Relaxed surfaces of LiRbK2Si2Ge2 (Pnma)

Miller indices refer to the conventional cell with roughly a = 7.8 Å, b = 9.8 Å, c = 12.5 Å. A slab's termination, or an adsorbate's site, needn't be the most stable one. Unless it was free, the lattice is the bulk crystal's, which may come from another functional.

A (013) slab (24 Ge, 24 K, 12 Li, 12 Rb and 24 Si atoms), relaxed in r2SCAN with the first 54 atoms held:
96
Lattice="7.7744 0 0 0 31.9459 0 0 0 31.794" pbc="T T F"
Si 6.691 1.382 12.158
Rb 2.709 1.316 12.313
Ge 2.241 4.926 13.142
Ge 1.646 20.899 13.142
K 2.619 13.515 13.472
K 1.268 29.488 13.472
Ge 5.533 9.959 13.826
Ge 6.129 25.932 13.826
Si 7.665 11.268 13.947
Si 3.997 27.241 13.947
Si 0.11 5.919 14.004
Li 0 8.593 13.975
Si 3.778 21.892 14.004
Li 3.887 24.566 13.975
Ge 2.241 7.228 14.124
Ge 1.646 23.201 14.124
K 5.155 3.672 14.478
K 6.507 19.645 14.478
Ge 5.533 12.261 14.808
Ge 6.129 28.233 14.808
Rb 5.066 15.871 15.637
Rb 6.596 31.844 15.637
K 1.268 3.091 15.84
Si 1.084 15.805 15.792
K 2.619 19.064 15.84
Si 2.803 31.778 15.792
Li 0 13.098 15.897
Li 3.887 29.071 15.897
K 5.155 7.132 15.954
Si 6.691 10.391 16.002
K 6.507 23.105 15.954
Si 4.971 26.364 16.002
Rb 2.709 10.325 16.157
Rb 1.179 26.298 16.157
Ge 2.241 13.935 16.986
Ge 1.646 29.908 16.986
K 1.268 6.551 17.316
K 2.619 22.524 17.316
Ge 6.129 2.995 17.67
Ge 5.533 18.968 17.67
Li 3.887 1.629 17.819
Si 3.997 4.303 17.79
Si 0.11 14.928 17.847
Li 0 17.602 17.819
Si 7.665 20.276 17.79
Si 3.778 30.901 17.847
Ge 1.646 0.264 17.968
Ge 2.241 16.237 17.968
K 5.155 12.68 18.322
K 6.507 28.653 18.322
Ge 6.129 5.296 18.652
Ge 5.533 21.269 18.652
Rb 6.596 8.906 19.481
Si 2.803 8.84 19.636
Li 0.48 27.445 7.737
Rb 5.139 29.987 7.936
Si 1.265 29.821 8.038
K 2.431 0.989 8.273
Ge 2.435 27.9 9.193
K 2.425 4.606 9.804
Ge 5.542 0.957 9.914
Si 0.148 28.728 9.953
Si 7.654 2.258 10.066
Li 7.729 31.526 10.219
Ge 2.189 30.111 10.32
K 5.096 26.664 10.742
Ge 5.542 3.262 10.887
Li 3.626 20.564 11.706
Rb 6.713 22.867 11.841
Si 1.101 6.794 11.948
Rb 5.198 6.906 11.865
K 1.377 26.093 11.936
Si 2.766 22.892 11.952
Li 7.739 4.066 12.099
K 2.452 9.915 12.108
K 5.114 30.149 12.192
Li 3.845 6.24 19.671
K 1.293 12.067 19.681
K 6.331 0.367 19.757
Si 4.987 3.435 19.841
Si 6.697 19.399 19.824
K 5.235 16.141 19.89
Rb 1.32 3.442 19.997
Rb 2.75 19.42 19.982
Ge 1.649 6.934 20.906
K 1.094 15.461 21.117
Ge 6.153 12.087 21.401
Li 3.894 10.697 21.62
Si 3.782 7.945 21.7
Si 3.982 13.393 21.684
Ge 1.679 9.243 21.875
K 6.304 5.709 22.022
Ge 6.066 14.313 22.651
K 6.334 9.371 23.541
Si 4.958 12.334 23.617
Rb 1.242 12.406 23.848
